Relaxed structures from a DFT study of these cases:
- interstitial Cl in Au (Fm-3m)
- Cl on Au's site in Au (Fm-3m)

They can include metastable forms and reference structures, such as a clean host or a free molecule. Learned potentials proposed many of the starting structures, and made any amorphous part.

A periodic cell (216 Au and 1 Cl atoms), relaxed in r2SCAN:
217
Lattice="0 12.3734 12.3734 12.3734 0 12.3734 12.3734 12.3734 0" pbc="T T T"
Au 0.017 0.017 0.017
Au 4.107 4.107 0.017
Cl 2.062 2.062 2.062
Au 6.275 4.234 2.062
Au 8.274 6.213 2.062
Au 4.234 6.275 2.062
Au 10.285 8.223 2.062
Au 6.213 8.274 2.062
Au 12.264 10.223 2.062
Au 8.223 10.285 2.062
Au 10.223 12.264 2.062
Au 4.107 0.017 4.107
Au 0.017 4.107 4.107
Au 4.107 4.107 4.107
Au 8.249 8.249 4.139
Au 12.391 12.391 4.107
Au 6.275 2.062 4.234
Au 6.2 6.2 4.156
Au 2.062 6.275 4.234
Au 14.436 10.223 4.234
Au 10.297 10.297 4.156
Au 10.223 14.436 4.234
Au 14.436 14.436 4.615
Au 8.274 2.062 6.213
Au 6.2 4.156 6.2
Au 4.156 6.2 6.2
Au 8.258 6.191 6.191
Au 10.307 8.24 6.191
Au 14.436 8.223 6.213
Au 2.062 8.274 6.213
Au 6.191 8.258 6.191
Au 8.24 10.307 6.191
Au 12.342 10.297 6.2
Au 10.297 12.342 6.2
Au 8.223 14.436 6.213
Au 4.234 2.062 6.275
Au 2.062 4.234 6.275
Au 14.436 12.264 6.275
Au 12.264 14.436 6.275
Au 10.285 2.062 8.223
Au 8.249 4.139 8.249
Au 10.307 6.191 8.24
Au 14.436 6.213 8.223
Au 4.139 8.249 8.249
Au 8.249 8.249 8.249
Au 12.359 8.249 8.249
Au 2.062 10.285 8.223
Au 6.191 10.307 8.24
Au 8.249 12.359 8.249
Au 6.213 14.436 8.223
Au 14.436 14.436 8.241
Au 6.213 2.062 8.274
Au 2.062 6.213 8.274
Au 6.191 6.191 8.258
Au 10.307 10.307 8.258
Au 14.436 10.285 8.274
Au 18.565 10.307 8.258
Au 12.366 12.366 8.276
Au 16.505 12.366 8.276
Au 10.285 14.436 8.274
Au 12.366 16.505 8.276
Au 16.505 16.505 8.276
Au 10.307 18.565 8.258
Au 12.264 2.062 10.223
Au 14.436 4.234 10.223
Au 2.062 12.264 10.223
Au 4.234 14.436 10.223
Au 8.223 2.062 10.285
Au 10.297 4.156 10.297
Au 8.24 6.191 10.307
Au 12.342 6.2 10.297
Au 2.062 8.223 10.285
Au 6.191 8.24 10.307
Au 10.307 8.258 10.307
Au 14.436 8.274 10.285
Au 18.565 8.258 10.307
Au 4.156 10.297 10.297
Au 8.258 10.307 10.307
Au 12.372 10.318 10.318
Au 16.499 10.318 10.318
Au 20.613 10.307 10.307
Au 6.2 12.342 10.297
Au 10.318 12.372 10.318
Au 14.436 12.378 10.317
Au 18.553 12.372 10.318
Au 8.274 14.436 10.285
Au 12.378 14.436 10.317
Au 16.493 14.436 10.317
Au 10.318 16.499 10.318
Au 14.436 16.493 10.317
Au 18.553 16.499 10.318
Au 8.258 18.565 10.307
Au 12.372 18.553 10.318
Au 16.499 18.553 10.318
Au 10.307 20.613 10.307
Au 10.223 2.062 12.264
Au 10.297 6.2 12.342
Au 14.436 6.275 12.264
Au 2.062 10.223 12.264
Au 6.2 10.297 12.342
Au 6.275 14.436 12.264
Au 12.391 4.107 12.391
Au 8.249 8.249 12.359
Au 12.366 8.276 12.366
Au 16.505 8.276 12.366
Au 10.318 10.318 12.372
Au 14.436 10.317 12.378
Au 18.553 10.318 12.372
Au 4.107 12.391 12.391
Au 8.276 12.366 12.366
Au 12.378 12.378 12.378
Au 16.493 12.378 12.378
Au 20.595 12.366 12.366
Au 10.317 14.436 12.378
Au 14.436 14.436 12.377
Au 18.555 14.436 12.378
Au 8.276 16.505 12.366
Au 12.378 16.493 12.378
Au 16.493 16.493 12.378
Au 20.595 16.505 12.366
Au 10.318 18.553 12.372
Au 14.436 18.555 12.378
Au 18.553 18.553 12.372
Au 12.366 20.595 12.366
Au 16.505 20.595 12.366
Au 10.223 4.234 14.436
Au 14.436 4.615 14.436
Au 8.223 6.213 14.436
Au 12.264 6.275 14.436
Au 6.213 8.223 14.436
Au 14.436 8.241 14.436
Au 10.285 8.274 14.436
Au 4.234 10.223 14.436
Au 8.274 10.285 14.436
Au 12.378 10.317 14.436
Au 16.493 10.317 14.436
Au 6.275 12.264 14.436
Au 10.317 12.378 14.436
Au 14.436 12.377 14.436
Au 18.555 12.378 14.436
Au 4.615 14.436 14.436
Au 8.241 14.436 14.436
Au 12.377 14.436 14.436
Au 16.494 14.436 14.436
Au 20.63 14.436 14.436
Au 24.256 14.436 14.436
Au 10.317 16.493 14.436
Au 14.436 16.494 14.436
Au 18.555 16.493 14.436
Au 12.378 18.555 14.436
Au 16.493 18.555 14.436
Au 14.436 20.63 14.436
Au 14.436 24.256 14.436
Au 12.366 8.276 16.505
Au 16.505 8.276 16.505
Au 10.318 10.318 16.499
Au 14.436 10.317 16.493
Au 18.553 10.318 16.499
Au 8.276 12.366 16.505
Au 12.378 12.378 16.493
Au 16.493 12.378 16.493
Au 20.595 12.366 16.505
Au 10.317 14.436 16.493
Au 14.436 14.436 16.494
Au 18.555 14.436 16.493
Au 8.276 16.505 16.505
Au 12.378 16.493 16.493
Au 16.493 16.493 16.493
Au 20.595 16.505 16.505
Au 10.318 18.553 16.499
Au 14.436 18.555 16.493
Au 18.553 18.553 16.499
Au 22.671 18.574 16.529
Au 12.366 20.595 16.505
Au 16.505 20.595 16.505
Au 20.622 20.622 16.512
Au 18.574 22.671 16.529
Au 10.307 8.258 18.565
Au 8.258 10.307 18.565
Au 12.372 10.318 18.553
Au 16.499 10.318 18.553
Au 10.318 12.372 18.553
Au 14.436 12.378 18.555
Au 18.553 12.372 18.553
Au 12.378 14.436 18.555
Au 16.493 14.436 18.555
Au 10.318 16.499 18.553
Au 14.436 16.493 18.555
Au 18.553 16.499 18.553
Au 22.671 16.529 18.574
Au 12.372 18.553 18.553
Au 16.499 18.553 18.553
Au 20.613 18.565 18.565
Au 24.716 18.574 18.574
Au 18.565 20.613 18.565
Au 16.529 22.671 18.574
Au 18.574 24.716 18.574
Au 10.307 10.307 20.613
Au 12.366 12.366 20.595
Au 16.505 12.366 20.595
Au 14.436 14.436 20.63
Au 12.366 16.505 20.595
Au 16.505 16.505 20.595
Au 20.622 16.512 20.622
Au 18.565 18.565 20.613
Au 16.512 20.622 20.622
Au 20.622 20.622 20.622
Au 24.732 20.622 20.622
Au 20.622 24.732 20.622
Au 18.574 16.529 22.671
Au 16.529 18.574 22.671
Au 24.716 22.671 22.671
Au 22.671 24.716 22.671
Au 14.436 14.436 24.256
Au 18.574 18.574 24.716
Au 20.622 20.622 24.732
Au 22.671 22.671 24.716

A periodic cell (216 Au and 1 Cl atoms), relaxed in r2SCAN:
217
Lattice="0 12.3734 12.3734 12.3734 0 12.3734 12.3734 12.3734 0" pbc="T T T"
Au 4.285 4.285 0.027
Au 6.232 6.232 0.011
Au 8.204 8.204 0.011
Au 10.151 10.151 0.027
Cl 1.031 1.031 1.031
Au 6.223 4.133 2.093
Au 4.133 6.223 2.093
Au 8.258 6.178 2.081
Au 10.303 8.212 2.093
Au 6.178 8.258 2.081
Au 8.212 10.303 2.093
Au 6.223 2.093 4.133
Au 4.116 4.116 4.116
Au 2.093 6.223 4.133
Au 6.187 6.187 4.135
Au 8.248 8.248 4.135
Au 12.343 8.212 4.133
Au 10.32 10.32 4.116
Au 8.212 12.343 4.133
Au 12.371 12.371 4.141
Au 14.438 14.438 4.141
Au 4.285 0.027 4.285
Au 0.027 4.285 4.285
Au 14.409 10.151 4.285
Au 10.151 14.409 4.285
Au 6.232 0.011 6.232
Au 4.133 2.093 6.223
Au 8.258 2.081 6.178
Au 2.093 4.133 6.223
Au 6.187 4.135 6.187
Au 0.011 6.232 6.232
Au 4.135 6.187 6.187
Au 8.248 6.188 6.188
Au 12.355 6.178 6.178
Au 6.188 8.248 6.188
Au 10.3 8.248 6.187
Au 14.425 8.204 6.232
Au 2.081 8.258 6.178
Au 8.248 10.3 6.187
Au 12.343 10.303 6.223
Au 16.516 10.293 6.22
Au 10.303 12.343 6.223
Au 6.178 12.355 6.178
Au 14.439 12.37 6.18
Au 8.204 14.425 6.232
Au 12.37 14.439 6.18
Au 10.293 16.516 6.22
Au 8.204 0.011 8.204
Au 10.303 2.093 8.212
Au 8.248 4.135 8.248
Au 12.343 4.133 8.212
Au 6.188 6.188 8.248
Au 10.3 6.187 8.248
Au 14.425 6.232 8.204
Au 0.011 8.204 8.204
Au 4.135 8.248 8.248
Au 8.248 8.248 8.248
Au 2.093 10.303 8.212
Au 6.187 10.3 8.248
Au 4.133 12.343 8.212
Au 6.232 14.425 8.204
Au 6.178 2.081 8.258
Au 2.081 6.178 8.258
Au 12.355 8.258 8.258
Au 16.502 8.257 8.257
Au 10.31 10.31 8.266
Au 14.432 10.316 8.254
Au 18.552 10.307 8.257
Au 8.258 12.355 8.258
Au 12.38 12.38 8.253
Au 16.493 12.377 8.254
Au 10.316 14.432 8.254
Au 14.429 14.429 8.253
Au 8.257 16.502 8.257
Au 12.377 16.493 8.254
Au 16.5 16.5 8.266
Au 10.307 18.552 8.257
Au 10.151 0.027 10.151
Au 14.409 4.285 10.151
Au 0.027 10.151 10.151
Au 4.285 14.409 10.151
Au 8.212 2.093 10.303
Au 10.32 4.116 10.32
Au 8.248 6.187 10.3
Au 12.343 6.223 10.303
Au 16.516 6.22 10.293
Au 2.093 8.212 10.303
Au 6.187 8.248 10.3
Au 10.31 8.266 10.31
Au 14.432 8.254 10.316
Au 18.552 8.257 10.307
Au 4.116 10.32 10.32
Au 8.266 10.31 10.31
Au 12.379 10.319 10.319
Au 16.491 10.318 10.318
Au 20.589 10.293 10.293
Au 6.223 12.343 10.303
Au 10.319 12.379 10.319
Au 14.434 12.375 10.315
Au 18.555 12.377 10.316
Au 8.254 14.432 10.316
Au 12.375 14.434 10.315
Au 16.49 14.43 10.319
Au 6.22 16.516 10.293
Au 10.318 16.491 10.318
Au 14.43 16.49 10.319
Au 18.543 16.5 10.31
Au 16.5 18.543 10.31
Au 8.257 18.552 10.307
Au 12.377 18.555 10.316
Au 10.293 20.589 10.293
Au 8.212 4.133 12.343
Au 10.303 6.223 12.343
Au 4.133 8.212 12.343
Au 6.223 10.303 12.343
Au 12.371 4.141 12.371
Au 6.178 6.178 12.355
Au 14.439 6.18 12.37
Au 8.258 8.258 12.355
Au 12.38 8.253 12.38
Au 16.493 8.254 12.377
Au 10.319 10.319 12.379
Au 14.434 10.315 12.375
Au 18.555 10.316 12.377
Au 4.141 12.371 12.371
Au 8.253 12.38 12.38
Au 12.376 12.376 12.376
Au 16.494 12.375 12.375
Au 20.629 12.37 12.37
Au 6.18 14.439 12.37
Au 10.315 14.434 12.375
Au 14.433 14.433 12.376
Au 18.556 14.429 12.38
Au 22.668 14.438 12.371
Au 8.254 16.493 12.377
Au 12.375 16.494 12.375
Au 16.49 16.49 12.379
Au 10.316 18.555 12.377
Au 14.429 18.556 12.38
Au 12.37 20.629 12.37
Au 14.438 22.668 12.371
Au 14.438 4.141 14.438
Au 10.151 4.285 14.409
Au 8.204 6.232 14.425
Au 12.37 6.18 14.439
Au 6.232 8.204 14.425
Au 10.316 8.254 14.432
Au 14.429 8.253 14.429
Au 4.285 10.151 14.409
Au 8.254 10.316 14.432
Au 12.375 10.315 14.434
Au 16.49 10.319 14.43
Au 6.18 12.37 14.439
Au 10.315 12.375 14.434
Au 14.433 12.376 14.433
Au 18.556 12.38 14.429
Au 22.668 12.371 14.438
Au 4.141 14.438 14.438
Au 8.253 14.429 14.429
Au 12.376 14.433 14.433
Au 16.494 14.434 14.434
Au 20.629 14.439 14.439
Au 10.319 16.49 14.43
Au 14.434 16.494 14.434
Au 18.555 16.493 14.432
Au 12.38 18.556 14.429
Au 16.493 18.555 14.432
Au 14.439 20.629 14.439
Au 12.371 22.668 14.438
Au 24.391 14.792 14.792
Au 14.792 24.391 14.792
Au 10.293 6.22 16.516
Au 8.257 8.257 16.502
Au 12.377 8.254 16.493
Au 16.5 8.266 16.5
Au 6.22 10.293 16.516
Au 10.318 10.318 16.491
Au 14.43 10.319 16.49
Au 18.543 10.31 16.5
Au 8.254 12.377 16.493
Au 12.375 12.375 16.494
Au 16.49 12.379 16.49
Au 10.319 14.43 16.49
Au 14.434 14.434 16.494
Au 18.555 14.432 16.493
Au 8.266 16.5 16.5
Au 12.379 16.49 16.49
Au 16.491 16.491 16.491
Au 20.589 16.516 16.516
Au 10.31 18.543 16.5
Au 14.432 18.555 16.493
Au 18.552 18.552 16.502
Au 16.516 20.589 16.516
Au 16.5 10.31 18.543
Au 10.31 16.5 18.543
Au 10.307 8.257 18.552
Au 8.257 10.307 18.552
Au 12.377 10.316 18.555
Au 10.316 12.377 18.555
Au 14.429 12.38 18.556
Au 12.38 14.429 18.556
Au 16.493 14.432 18.555
Au 14.432 16.493 18.555
Au 18.552 16.502 18.552
Au 16.502 18.552 18.552
Au 20.617 18.565 18.565
Au 18.565 20.617 18.565
Au 10.293 10.293 20.589
Au 12.37 12.37 20.629
Au 14.439 14.439 20.629
Au 16.516 16.516 20.589
Au 18.565 18.565 20.617
Au 20.617 20.617 20.617
Au 14.438 12.371 22.668
Au 12.371 14.438 22.668
Au 14.792 14.792 24.391
Au 24.391 24.391 24.391

A periodic cell (215 Au and 1 Cl atoms), relaxed in r2SCAN:
216
Lattice="0 12.3734 12.3734 12.3734 0 12.3734 12.3734 12.3734 0" pbc="T T T"
Cl 0 0 0
Au 2.104 2.104 0
Au 4.148 4.148 0
Au 6.187 6.187 0
Au 8.225 8.225 0
Au 10.27 10.27 0
Au 2.104 0 2.104
Au 0 2.104 2.104
Au 4.134 2.066 2.066
Au 2.066 4.134 2.066
Au 6.191 4.124 2.065
Au 4.124 6.191 2.065
Au 8.249 6.183 2.065
Au 6.183 8.249 2.065
Au 10.307 8.24 2.066
Au 8.24 10.307 2.066
Au 12.373 10.27 2.104
Au 10.27 12.373 2.104
Au 4.148 0 4.148
Au 2.066 2.066 4.134
Au 6.191 2.065 4.124
Au 0 4.148 4.148
Au 4.125 4.125 4.125
Au 8.249 4.124 4.124
Au 2.065 6.191 4.124
Au 6.187 6.187 4.125
Au 10.309 6.183 4.124
Au 4.124 8.249 4.124
Au 8.248 8.248 4.125
Au 12.373 8.225 4.148
Au 6.183 10.309 4.124
Au 10.307 10.307 4.134
Au 14.44 10.307 4.134
Au 8.225 12.373 4.148
Au 12.373 12.373 4.099
Au 10.307 14.44 4.134
Au 6.187 0 6.187
Au 4.124 2.065 6.191
Au 8.249 2.065 6.183
Au 2.065 4.124 6.191
Au 6.187 4.125 6.187
Au 10.309 4.124 6.183
Au 0 6.187 6.187
Au 4.125 6.187 6.187
Au 8.248 6.187 6.187
Au 12.373 6.187 6.187
Au 2.065 8.249 6.183
Au 6.187 8.248 6.187
Au 10.309 8.249 6.191
Au 14.438 8.249 6.191
Au 4.124 10.309 6.183
Au 8.249 10.309 6.191
Au 12.373 10.316 6.188
Au 16.497 10.309 6.191
Au 6.187 12.373 6.187
Au 10.316 12.373 6.188
Au 14.431 12.373 6.188
Au 8.249 14.438 6.191
Au 12.373 14.431 6.188
Au 10.309 16.497 6.191
Au 8.225 0 8.225
Au 6.183 2.065 8.249
Au 10.307 2.066 8.24
Au 4.124 4.124 8.249
Au 8.248 4.125 8.248
Au 12.373 4.148 8.225
Au 2.065 6.183 8.249
Au 6.187 6.187 8.248
Au 10.309 6.191 8.249
Au 14.438 6.191 8.249
Au 0 8.225 8.225
Au 4.125 8.248 8.248
Au 8.249 8.249 8.249
Au 16.498 8.249 8.249
Au 2.066 10.307 8.24
Au 6.191 10.309 8.249
Au 18.556 10.309 8.249
Au 4.148 12.373 8.225
Au 6.191 14.438 8.249
Au 8.249 16.498 8.249
Au 10.309 18.556 8.249
Au 12.373 8.251 8.251
Au 10.312 10.312 8.251
Au 14.434 10.312 8.251
Au 8.251 12.373 8.251
Au 12.373 12.373 8.252
Au 16.496 12.373 8.251
Au 10.312 14.434 8.251
Au 14.434 14.434 8.251
Au 12.373 16.496 8.251
Au 10.27 0 10.27
Au 8.24 2.066 10.307
Au 12.373 2.104 10.27
Au 6.183 4.124 10.309
Au 10.307 4.134 10.307
Au 14.44 4.134 10.307
Au 4.124 6.183 10.309
Au 8.249 6.191 10.309
Au 12.373 6.188 10.316
Au 16.497 6.191 10.309
Au 2.066 8.24 10.307
Au 6.191 8.249 10.309
Au 18.556 8.249 10.309
Au 10.312 8.251 10.312
Au 14.434 8.251 10.312
Au 0 10.27 10.27
Au 4.134 10.307 10.307
Au 8.251 10.312 10.312
Au 12.373 10.312 10.312
Au 16.496 10.312 10.312
Au 20.613 10.307 10.307
Au 2.104 12.373 10.27
Au 6.188 12.373 10.316
Au 10.312 12.373 10.312
Au 14.434 12.373 10.312
Au 18.559 12.373 10.316
Au 4.134 14.44 10.307
Au 8.251 14.434 10.312
Au 12.373 14.434 10.312
Au 16.496 14.434 10.312
Au 6.191 16.497 10.309
Au 10.312 16.496 10.312
Au 14.434 16.496 10.312
Au 8.249 18.556 10.309
Au 12.373 18.559 10.316
Au 10.307 20.613 10.307
Au 10.27 2.104 12.373
Au 8.225 4.148 12.373
Au 12.373 4.099 12.373
Au 6.187 6.187 12.373
Au 10.316 6.188 12.373
Au 14.431 6.188 12.373
Au 4.148 8.225 12.373
Au 8.251 8.251 12.373
Au 12.373 8.252 12.373
Au 16.496 8.251 12.373
Au 2.104 10.27 12.373
Au 6.188 10.316 12.373
Au 10.312 10.312 12.373
Au 14.434 10.312 12.373
Au 18.559 10.316 12.373
Au 4.099 12.373 12.373
Au 8.252 12.373 12.373
Au 12.373 12.373 12.373
Au 16.495 12.373 12.373
Au 20.648 12.373 12.373
Au 6.188 14.431 12.373
Au 10.312 14.434 12.373
Au 14.434 14.434 12.373
Au 18.559 14.431 12.373
Au 8.251 16.496 12.373
Au 12.373 16.495 12.373
Au 16.496 16.496 12.373
Au 10.316 18.559 12.373
Au 14.431 18.559 12.373
Au 12.373 20.648 12.373
Au 10.307 4.134 14.44
Au 8.249 6.191 14.438
Au 12.373 6.188 14.431
Au 6.191 8.249 14.438
Au 10.312 8.251 14.434
Au 14.434 8.251 14.434
Au 4.134 10.307 14.44
Au 8.251 10.312 14.434
Au 12.373 10.312 14.434
Au 16.496 10.312 14.434
Au 6.188 12.373 14.431
Au 10.312 12.373 14.434
Au 14.434 12.373 14.434
Au 18.559 12.373 14.431
Au 8.251 14.434 14.434
Au 12.373 14.434 14.434
Au 16.496 14.434 14.434
Au 20.613 14.44 14.44
Au 10.312 16.496 14.434
Au 14.434 16.496 14.434
Au 18.556 16.497 14.438
Au 12.373 18.559 14.431
Au 16.497 18.556 14.438
Au 14.44 20.613 14.44
Au 10.309 6.191 16.497
Au 8.249 8.249 16.498
Au 12.373 8.251 16.496
Au 6.191 10.309 16.497
Au 10.312 10.312 16.496
Au 14.434 10.312 16.496
Au 8.251 12.373 16.496
Au 12.373 12.373 16.495
Au 16.496 12.373 16.496
Au 10.312 14.434 16.496
Au 14.434 14.434 16.496
Au 18.556 14.438 16.497
Au 12.373 16.496 16.496
Au 16.498 16.498 16.498
Au 20.622 16.499 16.499
Au 14.438 18.556 16.497
Au 18.56 18.56 16.499
Au 16.499 20.622 16.499
Au 10.309 8.249 18.556
Au 8.249 10.309 18.556
Au 12.373 10.316 18.559
Au 10.316 12.373 18.559
Au 14.431 12.373 18.559
Au 12.373 14.431 18.559
Au 16.497 14.438 18.556
Au 14.438 16.497 18.556
Au 18.56 16.499 18.56
Au 16.499 18.56 18.56
Au 20.622 18.56 18.56
Au 18.56 20.622 18.56
Au 10.307 10.307 20.613
Au 12.373 12.373 20.648
Au 14.44 14.44 20.613
Au 16.499 16.499 20.622
Au 18.56 18.56 20.622
Au 20.622 20.622 20.622
